Relaxed structures: I-42m Zr3GeO8(101) on I-42d CuAlS2(101)

3 cells of Zr3GeO8(101) on 3 of CuAlS2(101), with [11-1] along [11-1]; the film is strained by +4.9% and +1.4% in the plane and −2.6% along its normal. The learned potential PET-MAD placed the film on the substrate, for up to three pairs of terminations. DFT then relaxed up to 6 Å on each side of the interface, with the rest of the substrate held and the rest of the film rigid, and the same atoms of each slab alone.

The interface (24 Al, 24 Cu, 12 Ge, 96 O, 48 S and 36 Zr atoms), relaxed in r2SCAN+rVV10:
240
Lattice="-2.6386 5.8518 0 -13.193 -5.8518 0 0 0 50.4" pbc="T T F"
S -14.845 -1.872 7.048
S -9.568 -1.872 7.048
S -4.291 -1.872 7.048
Cu -13.29 -3.168 7.657
Cu -8.013 -3.168 7.657
Cu -5.374 2.683 7.657
Cu -13.519 -0.597 8.286
Cu -8.242 -0.597 8.286
Cu -2.965 -0.597 8.286
S -11.763 -4.327 8.587
S -9.125 1.525 8.587
S -3.848 1.525 8.587
Al -10.469 -2.465 8.99
Al -7.831 3.387 8.99
Al -2.554 3.387 8.99
S -11.804 -0.74 9.704
S -6.527 -0.74 9.704
S -3.888 5.112 9.704
Al -13.202 -4.789 10.285
Al -10.564 1.062 10.285
Al -5.286 1.062 10.285
S -9.246 -3.051 10.843
S -6.608 2.801 10.843
S -1.331 2.801 10.843
Cu -13.194 -1.281 11.447
Cu -7.917 -1.281 11.447
Cu -5.279 4.571 11.447
S -14.547 0.474 12.042
S -9.27 0.474 12.042
S -3.993 0.474 12.042
Cu -10.554 -3.618 12.631
Cu -7.916 2.234 12.631
Cu -2.639 2.234 12.631
S -11.874 -1.842 13.25
S -6.596 -1.842 13.25
S -3.958 4.01 13.25
Al -10.554 -0.097 13.808
Al -5.277 -0.097 13.808
Al -2.639 5.755 13.808
S -11.839 1.663 14.397
S -6.562 1.664 14.397
S -1.285 1.664 14.397
Al -13.193 -2.428 14.986
Al -7.916 -2.428 14.986
Al -5.277 3.424 14.986
S -14.512 -0.683 15.544
S -9.235 -0.683 15.544
S -3.958 -0.683 15.544
Cu -13.193 1.093 16.163
Cu -7.916 1.093 16.163
Cu -2.639 1.093 16.163
S -11.908 -2.999 16.752
S -9.27 2.853 16.752
S -3.993 2.853 16.752
Cu -10.554 -1.238 17.341
Cu -5.277 -1.238 17.341
Cu -2.639 4.614 17.341
S -11.874 0.538 17.961
S -6.596 0.538 17.961
S -1.319 0.538 17.961
Al -13.193 -3.569 18.519
Al -10.554 2.283 18.519
Al -5.277 2.283 18.519
S -14.477 -1.809 19.107
S -9.2 -1.809 19.107
S -6.562 4.043 19.107
Al -7.889 -0.057 19.719
Al -13.209 -0.024 19.655
Al -2.651 -0.043 19.695
S -11.918 -4.183 20.282
S -9.201 1.691 20.274
S -4.016 1.661 20.285
Cu -10.6 -2.394 20.829
Cu -2.775 3.5 20.755
Cu -7.836 3.421 20.988
S -11.853 -0.543 21.349
S -6.589 -0.633 21.485
S -1.411 -0.612 21.499
Cu -13.165 -4.771 22.16
Cu -10.357 1.093 22.193
Cu -5.282 1.16 22.159
S -1.352 2.924 22.438
S -9.212 -3.022 22.544
S -6.626 2.835 22.915
Al -13.29 -1.129 22.953
Al -7.931 -1.28 23.198
Al -5.344 4.636 23.252
S -3.815 0.668 23.94
S -14.489 0.507 23.975
S -9.085 0.473 24.031
Al -10.508 -3.54 24.295
Al -2.519 2.571 24.296
S -11.826 -1.686 24.499
S -6.601 -2.071 24.777
Al -7.55 1.94 24.941
S -4.033 4.094 24.955
O -1.493 2.856 25.625
O -9.635 -3.747 25.812
O -6.337 0.871 25.883
Zr -13.37 -1.883 26.526
Zr -4.412 0.436 26.519
Zr -10.398 2.264 26.564
O -8.207 2.12 26.693
O -2.269 0.274 26.875
O -11.357 -2.05 27.096
O -3.997 -1.513 27.191
O -9.907 0.381 27.29
O -3.818 2.161 27.416
Zr -7.779 0.216 27.548
O -13.222 -3.628 27.59
O -7.115 -1.85 27.628
O -12.985 -0.072 27.551
Zr -4.559 4.18 27.577
Zr -11.098 -3.938 27.824
O -2.052 4.037 28.22
Zr -1.896 1.692 28.326
O -8.973 -3.651 28.373
O -5.638 0.229 28.361
Zr -5.325 -2.337 28.562
Zr -11.209 -0.612 28.584
O -7.886 1.502 29.141
O -8.935 -0.917 29.238
O -1.688 -0.434 29.18
O -5.535 2.998 29.193
O -12.163 -4.976 29.312
O -11.076 -2.565 29.435
Ge -14.775 -0.848 29.668
Ge -5.204 1.317 29.724
Ge -8.659 -2.596 29.783
O -3.478 1.23 30.109
O -6.923 -2.694 30.21
O -13.07 -1.011 30.194
O -4.66 -1.424 30.3
O -10.805 0.456 30.326
O -1.166 2.333 30.251
Zr -12.433 -3.154 30.846
Zr -2.674 -1.145 30.852
Zr -8.858 0.779 30.882
O -6.096 0.648 31.095
O -2.536 4.473 31.077
O -9.386 -3.304 31.221
O -11.748 -4.842 31.759
O -8.23 -0.941 31.759
O -4.712 2.961 31.759
Zr -6.098 -1.522 31.913
Zr -12.254 0.428 31.913
Zr -2.58 2.379 31.913
O -11.449 -1.628 32.071
O -1.774 0.323 32.071
O -7.931 2.273 32.071
O -13.652 -3.257 32.733
O -3.977 -1.307 32.733
O -10.134 0.644 32.733
Zr -9.63 -1.971 32.953
Zr -15.786 -0.021 32.953
Zr -6.111 1.93 32.953
O -9.756 -3.969 33.516
O -7.296 -2.508 33.55
O -13.452 -0.557 33.55
O -6.238 -0.067 33.516
O -3.778 1.394 33.55
O -2.72 3.834 33.516
Ge -13.167 -2.231 34.108
Ge -3.492 -0.28 34.108
Ge -9.648 1.67 34.108
O -12.668 -4.919 34.71
O -11.481 -2.336 34.685
O -9.15 -1.018 34.71
O -1.806 -0.386 34.685
O -7.962 1.565 34.685
O -5.632 2.883 34.71
Zr -10.695 -4.558 35.242
Zr -7.177 -0.657 35.242
Zr -3.659 3.244 35.242
O -14.116 -2.809 35.499
O -4.441 -0.858 35.499
O -10.597 1.092 35.499
O -6.588 -2.397 36.157
O -12.745 -0.447 36.157
O -3.07 1.504 36.157
Zr -10.612 -1.028 36.311
Zr -0.938 0.922 36.311
Zr -7.094 2.873 36.311
O -9.807 -3.085 36.468
O -6.289 0.816 36.468
O -2.77 4.718 36.468
O -12.01 -4.714 37.131
O -8.492 -0.813 37.131
O -4.974 3.088 37.131
Zr -7.988 -3.428 37.351
Zr -14.144 -1.477 37.351
Zr -4.469 0.473 37.351
O -11.81 -2.014 37.948
O -4.596 -1.524 37.914
O -2.136 -0.063 37.948
O -10.753 0.427 37.914
O -8.292 1.888 37.948
O -1.078 2.377 37.914
Ge -11.485 -3.686 38.501
Ge -7.967 0.215 38.501
Ge -4.449 4.117 38.501
O -9.811 -3.822 39.024
O -6.293 0.079 39.024
O -2.774 3.981 39.024
O -7.511 -2.498 39.161
O -13.668 -0.547 39.161
O -3.993 1.403 39.161
Zr -5.543 -2.213 39.578
Zr -11.699 -0.263 39.578
Zr -2.025 1.688 39.578
O -12.461 -4.21 39.893
O -8.943 -0.309 39.893
O -5.424 3.592 39.893
O -11.037 -1.945 40.488
O -1.362 0.006 40.488
O -7.519 1.957 40.488
Zr -8.997 -2.394 40.769
Zr -15.154 -0.443 40.769
Zr -5.479 1.507 40.769
O -14.369 -2.65 40.872
O -4.694 -0.7 40.872
O -10.851 1.251 40.872
O -6.596 -2.43 41.734
O -12.753 -0.48 41.734
O -3.078 1.471 41.734
Zr -12.374 -3.13 41.83
Zr -2.699 -1.179 41.83
Zr -8.856 0.772 41.83
O -12.487 -4.999 42.256
O -10.218 -3.52 42.272
O -8.969 -1.098 42.256
O -6.699 0.381 42.272
O -5.45 2.803 42.256
O -3.181 4.282 42.272
Ge -5.709 -1.071 42.413
Ge -11.866 0.88 42.413
Ge -2.191 2.83 42.413
O -13.927 -2.971 43.336
O -4.252 -1.021 43.336
O -10.409 0.93 43.336

The strained slab of I-42m Zr3GeO8(101) alone (12 Ge, 96 O and 36 Zr atoms), relaxed in r2SCAN+rVV10:
144
Lattice="-2.6386 5.8518 0 -13.193 -5.8518 0 0 0 30.72" pbc="T T F"
O -9.699 -3.553 6.721
O -6.18 0.346 6.721
O -2.664 4.248 6.72
Zr -14.036 -1.653 7.444
Zr -4.358 0.297 7.445
Zr -10.516 2.248 7.445
O -11.826 -1.824 7.478
O -2.149 0.126 7.479
O -8.306 2.074 7.48
O -13.569 -3.575 7.922
O -3.893 -1.625 7.922
O -10.052 0.326 7.923
Zr -11.197 -3.614 8.193
O -7.15 -1.85 8.187
O -13.31 0.103 8.186
Zr -7.677 0.284 8.194
O -3.633 2.052 8.188
Zr -4.162 4.186 8.193
O -9.081 -3.692 9.153
Zr -11.471 -0.455 9.157
O -5.562 0.209 9.153
Zr -1.793 1.495 9.158
Zr -7.948 3.444 9.157
O -2.045 4.111 9.153
O -12.397 -4.79 9.913
O -11.279 -2.397 9.879
O -8.874 -0.889 9.913
O -1.604 -0.448 9.88
O -7.759 1.503 9.88
O -5.36 3.011 9.913
Ge -8.682 -2.546 10.495
Ge -14.841 -0.596 10.495
Ge -5.165 1.355 10.495
O -6.961 -2.775 10.873
O -13.118 -0.822 10.873
O -3.443 1.128 10.873
O -4.675 -1.526 10.977
O -10.831 0.424 10.977
O -1.156 2.376 10.977
Zr -12.405 -3.131 11.515
Zr -2.73 -1.181 11.516
Zr -8.887 0.77 11.515
O -9.563 -3.285 11.828
O -6.044 0.616 11.829
O -2.527 4.518 11.828
O -11.765 -4.857 12.437
O -8.247 -0.956 12.437
O -4.729 2.946 12.437
Zr -6.114 -1.537 12.592
Zr -12.271 0.413 12.592
Zr -2.596 2.364 12.592
O -11.466 -1.643 12.749
O -1.791 0.308 12.749
O -7.947 2.258 12.749
O -13.669 -3.272 13.411
O -3.994 -1.322 13.411
O -10.151 0.629 13.411
Zr -9.646 -1.986 13.632
Zr -15.803 -0.035 13.632
Zr -6.128 1.915 13.632
O -9.773 -3.984 14.195
O -7.312 -2.522 14.228
O -13.469 -0.572 14.228
O -6.255 -0.082 14.195
O -3.794 1.379 14.228
O -2.736 3.819 14.195
Ge -13.183 -2.246 14.787
Ge -3.509 -0.295 14.787
Ge -9.665 1.655 14.787
O -12.685 -4.934 15.388
O -11.497 -2.351 15.363
O -9.167 -1.033 15.388
O -1.822 -0.4 15.363
O -7.979 1.55 15.363
O -5.649 2.869 15.388
Zr -10.712 -4.573 15.92
Zr -7.194 -0.672 15.92
Zr -3.676 3.229 15.92
O -14.132 -2.824 16.177
O -4.457 -0.873 16.177
O -10.614 1.078 16.177
O -6.605 -2.412 16.835
O -12.761 -0.462 16.835
O -3.087 1.489 16.835
Zr -10.629 -1.043 16.989
Zr -0.954 0.907 16.989
Zr -7.111 2.858 16.989
O -9.823 -3.1 17.147
O -6.305 0.801 17.147
O -2.787 4.703 17.147
O -12.027 -4.729 17.809
O -8.509 -0.828 17.809
O -4.991 3.074 17.809
Zr -8.004 -3.443 18.03
Zr -14.161 -1.492 18.03
Zr -4.486 0.459 18.03
O -11.827 -2.029 18.626
O -4.613 -1.539 18.593
O -2.152 -0.078 18.626
O -10.769 0.412 18.593
O -8.309 1.873 18.626
O -1.095 2.362 18.593
Ge -11.502 -3.701 19.179
Ge -7.984 0.2 19.179
Ge -4.465 4.102 19.179
O -9.828 -3.837 19.702
O -6.309 0.064 19.702
O -2.791 3.966 19.702
O -7.528 -2.513 19.84
O -13.685 -0.562 19.84
O -4.01 1.388 19.84
Zr -5.559 -2.228 20.257
Zr -11.716 -0.278 20.257
Zr -2.041 1.673 20.257
O -12.477 -4.225 20.572
O -8.959 -0.324 20.572
O -5.441 3.577 20.572
O -11.054 -1.96 21.166
O -1.379 -0.009 21.166
O -7.536 1.942 21.166
Zr -9.014 -2.409 21.447
Zr -15.171 -0.458 21.447
Zr -5.496 1.492 21.447
O -14.386 -2.665 21.551
O -4.711 -0.715 21.551
O -10.867 1.236 21.551
O -6.613 -2.445 22.413
O -12.77 -0.495 22.413
O -3.095 1.456 22.413
Zr -12.391 -3.145 22.509
Zr -2.716 -1.194 22.509
Zr -8.873 0.757 22.509
O -12.504 -5.014 22.934
O -8.985 -1.113 22.934
O -5.467 2.788 22.934
O -10.234 -3.535 22.95
O -6.716 0.366 22.95
O -3.198 4.267 22.95
Ge -5.726 -1.086 23.091
Ge -11.883 0.865 23.091
Ge -2.208 2.815 23.091
O -13.944 -2.986 24.015
O -4.269 -1.036 24.015
O -10.426 0.915 24.015

The interface (24 Al, 24 Cu, 12 Ge, 96 O, 48 S and 36 Zr atoms), relaxed in r2SCAN+rVV10:
240
Lattice="-2.6386 5.8518 0 -13.193 -5.8518 0 0 0 50.4" pbc="T T F"
S -14.845 -1.872 7.251
S -9.568 -1.872 7.251
S -4.291 -1.872 7.251
Cu -13.29 -3.168 7.86
Cu -8.013 -3.168 7.86
Cu -5.374 2.683 7.86
Cu -13.519 -0.597 8.489
Cu -8.242 -0.597 8.489
Cu -2.965 -0.597 8.489
S -11.763 -4.327 8.789
S -9.125 1.525 8.789
S -3.848 1.525 8.789
Al -10.469 -2.465 9.193
Al -7.831 3.387 9.193
Al -2.554 3.387 9.193
S -11.804 -0.74 9.906
S -6.527 -0.74 9.906
S -3.888 5.112 9.906
Al -13.202 -4.789 10.488
Al -10.564 1.062 10.488
Al -5.286 1.062 10.488
S -9.246 -3.051 11.046
S -6.608 2.801 11.046
S -1.331 2.801 11.046
Cu -13.194 -1.281 11.65
Cu -7.917 -1.281 11.65
Cu -5.279 4.571 11.65
S -14.547 0.474 12.244
S -9.27 0.474 12.244
S -3.993 0.474 12.244
Cu -10.554 -3.618 12.833
Cu -7.916 2.234 12.833
Cu -2.639 2.234 12.833
S -11.874 -1.842 13.453
S -6.596 -1.842 13.453
S -3.958 4.01 13.453
Al -10.554 -0.097 14.011
Al -5.277 -0.097 14.011
Al -2.639 5.755 14.011
S -11.839 1.663 14.6
S -6.562 1.664 14.6
S -1.285 1.664 14.6
Al -13.193 -2.428 15.188
Al -7.916 -2.428 15.188
Al -5.277 3.424 15.188
S -14.512 -0.683 15.746
S -9.235 -0.683 15.746
S -3.958 -0.683 15.746
Cu -13.193 1.093 16.366
Cu -7.916 1.093 16.366
Cu -2.639 1.093 16.366
S -11.908 -2.999 16.955
S -9.27 2.853 16.955
S -3.993 2.853 16.955
Cu -10.554 -1.238 17.543
Cu -5.277 -1.238 17.543
Cu -2.639 4.614 17.543
S -11.874 0.538 18.163
S -6.596 0.538 18.163
S -1.319 0.538 18.163
Al -13.193 -3.569 18.721
Al -10.554 2.283 18.721
Al -5.277 2.283 18.721
S -14.477 -1.809 19.31
S -9.2 -1.809 19.31
S -6.562 4.043 19.31
Al -2.606 -0.067 19.948
Al -13.235 -0.026 19.855
Al -7.902 -0.039 19.881
S -9.229 1.697 20.436
S -11.939 -4.175 20.499
S -3.902 1.712 20.462
Cu -10.598 -2.397 21.031
Cu -7.917 3.458 21.05
Cu -2.546 3.432 21.246
S -11.952 -0.628 21.577
S -6.508 -0.54 21.566
S -3.999 5.194 21.766
Cu -10.549 1.062 22.192
Cu -13.339 -4.638 22.29
Cu -5.082 1.211 22.381
S -9.203 -2.988 22.75
S -6.56 2.923 22.807
Al -7.912 -1.157 23.187
S -1.378 2.872 23.241
Al -13.265 -1.183 23.312
Al -2.707 -1.177 23.56
S -9.17 0.514 23.897
S -11.855 -5.233 24.057
S -3.707 0.753 24.177
Al -10.697 -3.267 24.381
Al -7.915 2.272 24.464
S -6.608 -1.748 24.874
S -11.711 -1.358 24.855
S -4.193 3.709 25.253
Al -1.772 2.014 25.609
O -7.088 1.707 25.942
O -10.282 -3.262 26.086
O -0.922 0.509 26.181
O -14.073 -2.419 26.377
Zr -5.023 1.382 26.493
Zr -14.812 -0.335 26.551
O -10.216 1.319 26.639
Zr -8.324 -2.732 26.695
O -4.148 -0.413 26.824
O -2.87 1.87 27.13
Zr -12.142 -2.534 27.281
Zr -2.342 -0.793 27.376
O -12.767 -0.351 27.383
O -6.337 -2.507 27.525
Zr -8.432 1.136 27.523
O -8.676 -0.942 27.816
O -12.182 -4.603 27.857
O -5.215 2.983 27.915
O -6.232 0.434 28.03
O -2.682 4.543 28.07
O -9.368 -3.386 28.382
Ge -5.845 -1.216 28.609
Ge -11.982 0.707 28.618
Ge -2.372 2.825 28.563
O -13.873 -3.057 29.09
O -11.477 -1.861 29.079
O -1.859 0.18 29.158
O -4.22 -1.292 29.325
O -10.316 0.594 29.261
O -7.938 1.93 29.307
Zr -13.074 -5.326 29.728
Zr -9.469 -1.512 29.719
Zr -5.995 2.459 29.772
O -3.354 2.255 29.92
O -6.889 -1.69 29.985
O -12.999 0.251 30.001
O -15.134 -1.231 30.631
O -5.421 0.695 30.647
O -8.936 -3.196 30.8
Zr -12.97 -1.823 30.797
Zr -3.324 0.098 30.805
Zr -9.469 2.031 30.845
O -12.187 -3.878 30.909
O -8.646 -0.033 30.992
O -5.112 3.93 30.971
O -10.849 -1.626 31.617
O -1.174 0.324 31.617
O -7.331 2.275 31.617
Zr -10.344 -4.241 31.838
Zr -6.826 -0.34 31.838
Zr -3.308 3.561 31.838
O -14.167 -2.827 32.434
O -6.953 -2.338 32.4
O -4.492 -0.876 32.434
O -13.11 -0.387 32.4
O -10.649 1.074 32.434
O -3.435 1.564 32.4
Ge -10.363 -0.6 32.992
Ge -0.689 1.351 32.992
Ge -6.845 3.301 32.992
O -12.195 -4.606 33.569
O -9.865 -3.288 33.594
O -8.677 -0.705 33.569
O -6.347 0.613 33.594
O -5.159 3.196 33.569
O -2.829 4.515 33.594
Zr -7.892 -2.927 34.126
Zr -14.049 -0.976 34.126
Zr -4.374 0.974 34.126
O -11.312 -1.178 34.383
O -1.637 0.773 34.383
O -7.794 2.724 34.383
O -13.46 -2.717 35.041
O -3.785 -0.766 35.041
O -9.941 1.184 35.041
Zr -11.327 -3.298 35.195
Zr -7.809 0.603 35.195
Zr -4.291 4.504 35.195
O -7.003 -1.454 35.353
O -13.16 0.497 35.353
O -3.485 2.447 35.353
O -9.207 -3.083 36.015
O -5.689 0.818 36.015
O -2.171 4.72 36.015
Zr -5.184 -1.797 36.236
Zr -11.341 0.154 36.236
Zr -1.666 2.105 36.236
O -12.525 -4.284 36.832
O -11.467 -1.844 36.798
O -9.007 -0.382 36.832
O -1.793 0.107 36.798
O -7.949 2.058 36.798
O -5.489 3.519 36.832
Ge -8.721 -2.057 37.39
Ge -14.878 -0.106 37.39
Ge -5.203 1.845 37.39
O -14.38 -2.794 37.992
O -7.035 -2.162 37.967
O -4.705 -0.843 37.992
O -13.192 -0.211 37.967
O -10.862 1.107 37.992
O -3.517 1.74 37.967
Zr -12.389 -2.42 38.525
Zr -2.714 -0.469 38.525
Zr -8.871 1.482 38.525
O -9.714 -2.638 38.723
O -6.196 1.263 38.723
O -2.678 5.165 38.723
O -11.857 -4.205 39.43
O -8.339 -0.304 39.43
O -4.821 3.597 39.43
Zr -6.178 -0.887 39.572
Zr -12.334 1.064 39.572
Zr -2.659 3.014 39.572
O -11.597 -0.974 39.767
O -1.922 0.976 39.767
O -8.079 2.927 39.767
O -13.846 -2.645 40.538
O -4.171 -0.695 40.538
O -10.328 1.256 40.538
Zr -13.271 -5.08 40.63
Zr -9.753 -1.178 40.63
Zr -6.234 2.723 40.63
O -10.032 -3.214 40.991
O -6.514 0.687 40.991
O -2.996 4.588 40.991
O -7.194 -1.87 41.459
O -13.351 0.081 41.459
O -3.676 2.031 41.459
Ge -13.523 -1.661 42.044
Ge -3.848 0.289 42.044
Ge -10.005 2.24 42.044
O -12.735 -4.555 42.431
O -9.217 -0.654 42.431
O -5.699 3.247 42.431
Zr -10.842 -3.834 42.63
Zr -7.324 0.067 42.63
Zr -3.806 3.969 42.63
O -11.903 -2.08 42.65
O -2.228 -0.13 42.65
O -8.385 1.821 42.65
O -8.74 -3.825 43.139
O -14.897 -1.874 43.139
O -5.222 0.076 43.139

The strained slab of I-42m Zr3GeO8(101) alone (12 Ge, 96 O and 36 Zr atoms), relaxed in r2SCAN+rVV10:
144
Lattice="-2.6386 5.8518 0 -13.193 -5.8518 0 0 0 30.24" pbc="T T F"
O -10.551 -2.516 6.581
O -7.032 1.389 6.579
O -3.515 5.289 6.579
O -13.797 -2.346 6.875
O -4.121 -0.396 6.875
O -10.278 1.555 6.874
Zr -8.636 -2.616 7.22
Zr -14.793 -0.665 7.22
Zr -5.117 1.286 7.22
O -6.418 -2.309 7.827
O -12.576 -0.359 7.827
O -2.901 1.592 7.827
Zr -12.071 -2.601 7.861
Zr -2.395 -0.65 7.86
Zr -8.551 1.301 7.859
O -12.223 -4.733 8.337
O -8.704 -0.831 8.337
O -5.186 3.07 8.338
O -9.509 -3.435 8.8
O -5.994 0.467 8.798
O -2.476 4.368 8.799
Ge -5.838 -1.298 9.141
Ge -11.994 0.652 9.141
Ge -2.32 2.604 9.141
O -13.843 -3.214 9.742
O -11.467 -1.833 9.703
O -4.169 -1.265 9.744
O -1.793 0.118 9.703
O -10.326 0.685 9.745
O -7.95 2.069 9.703
Zr -13.001 -5.352 10.267
Zr -9.483 -1.45 10.267
Zr -5.966 2.451 10.267
O -6.893 -1.71 10.5
O -13.049 0.241 10.501
O -3.373 2.192 10.501
O -8.932 -3.193 11.259
O -15.088 -1.243 11.258
O -5.413 0.708 11.259
Zr -12.97 -1.853 11.351
Zr -3.295 0.098 11.351
Zr -9.452 2.048 11.351
O -12.144 -3.892 11.485
O -8.625 0.009 11.485
O -5.107 3.911 11.484
O -10.826 -1.625 12.152
O -1.151 0.326 12.152
O -7.308 2.276 12.152
Zr -10.322 -4.24 12.373
Zr -6.804 -0.339 12.373
Zr -3.286 3.562 12.373
O -6.93 -2.337 12.936
O -13.087 -0.386 12.936
O -3.412 1.565 12.936
O -14.145 -2.826 12.969
O -4.47 -0.875 12.969
O -10.627 1.075 12.969
Ge -10.341 -0.599 13.528
Ge -0.666 1.352 13.528
Ge -6.823 3.303 13.528
O -12.173 -4.605 14.104
O -9.843 -3.287 14.129
O -8.655 -0.704 14.104
O -6.325 0.614 14.129
O -5.137 3.197 14.104
O -2.806 4.516 14.129
Zr -7.869 -2.926 14.661
Zr -14.026 -0.975 14.661
Zr -4.351 0.975 14.661
O -11.29 -1.176 14.918
O -1.615 0.774 14.918
O -7.772 2.725 14.918
O -13.437 -2.716 15.576
O -3.762 -0.765 15.576
O -9.919 1.185 15.576
Zr -11.305 -3.297 15.73
Zr -7.787 0.604 15.73
Zr -4.268 4.505 15.73
O -6.981 -1.453 15.888
O -13.137 0.498 15.888
O -3.463 2.449 15.888
O -9.184 -3.082 16.55
O -5.666 0.819 16.55
O -2.148 4.721 16.55
Zr -5.162 -1.796 16.771
Zr -11.318 0.155 16.771
Zr -1.643 2.106 16.771
O -11.445 -1.843 17.333
O -1.77 0.108 17.333
O -7.927 2.059 17.333
O -12.503 -4.283 17.367
O -8.985 -0.381 17.367
O -5.466 3.52 17.367
Ge -8.699 -2.055 17.926
Ge -14.855 -0.105 17.926
Ge -5.181 1.846 17.926
O -14.357 -2.793 18.527
O -7.013 -2.161 18.502
O -4.683 -0.842 18.527
O -13.169 -0.21 18.502
O -10.839 1.108 18.527
O -3.494 1.741 18.502
Zr -12.366 -2.419 19.06
Zr -2.692 -0.468 19.06
Zr -8.848 1.483 19.06
O -9.692 -2.637 19.258
O -6.174 1.264 19.258
O -2.656 5.166 19.258
O -11.835 -4.204 19.965
O -8.317 -0.303 19.965
O -4.798 3.598 19.965
Zr -6.155 -0.886 20.107
Zr -12.312 1.065 20.107
Zr -2.637 3.015 20.107
O -11.574 -0.973 20.302
O -1.899 0.978 20.302
O -8.056 2.928 20.302
O -13.823 -2.644 21.073
O -4.149 -0.694 21.073
O -10.305 1.257 21.073
Zr -13.248 -5.079 21.165
Zr -9.73 -1.177 21.165
Zr -6.212 2.724 21.165
O -10.01 -3.213 21.526
O -6.492 0.688 21.526
O -2.973 4.589 21.526
O -7.172 -1.869 21.994
O -13.329 0.082 21.994
O -3.654 2.032 21.994
Ge -13.5 -1.66 22.579
Ge -3.825 0.29 22.579
Ge -9.982 2.241 22.579
O -12.713 -4.554 22.966
O -9.195 -0.653 22.966
O -5.677 3.248 22.966
Zr -10.819 -3.833 23.165
O -11.88 -2.079 23.185
O -2.205 -0.128 23.185
Zr -7.301 0.069 23.165
O -8.362 1.822 23.185
Zr -3.783 3.97 23.165
O -8.717 -3.824 23.674
O -14.874 -1.873 23.674
O -5.199 0.077 23.674
